Relaxed structures from a DFT study of gaseous Rh(CO)4; name: tetracarbonylrhodium

They can include metastable forms and fragments. An ion may have rearranged or come apart. Learned potentials proposed many of the starting structures.

The neutral form of Rh(CO)4 (4 C, 4 O and 1 Rh atoms, doublet), relaxed in ωB97X-D3(BJ):
9
pbc="F F F"
Rh -0.001 -0.001 0.004
C 1.702 -0.947 -0.105
O 2.694 -1.489 -0.213
C -1.418 0.568 1.217
O -2.263 0.918 1.89
C -1.047 -1.399 -0.866
O -1.652 -2.236 -1.339
C 0.763 1.777 -0.241
O 1.224 2.809 -0.347

The cation of Rh(CO)4 (4 C, 4 O and 1 Rh atoms, charge +1, singlet), relaxed in ωB97X-D3(BJ):
9
pbc="F F F"
Rh 0 0 0
C -1.304 1.484 0.012
O -2.041 2.326 0.021
C -0.928 -0.804 -1.548
O -1.452 -1.262 -2.424
C 0.928 0.805 1.548
O 1.452 1.262 2.424
C 1.304 -1.485 -0.013
O 2.041 -2.327 -0.021

The anion of Rh(CO)4 (4 C, 4 O and 1 Rh atoms, charge -1, singlet), relaxed in ωB97X-D3(BJ):
9
pbc="F F F"
Rh -0.001 0.001 0
C 1.58 -0.968 0.487
O 2.531 -1.552 0.778
C -1.064 0.318 1.564
O -1.704 0.511 2.504
C -1.009 -1.028 -1.265
O -1.614 -1.648 -2.026
C 0.492 1.678 -0.785
O 0.79 2.688 -1.257
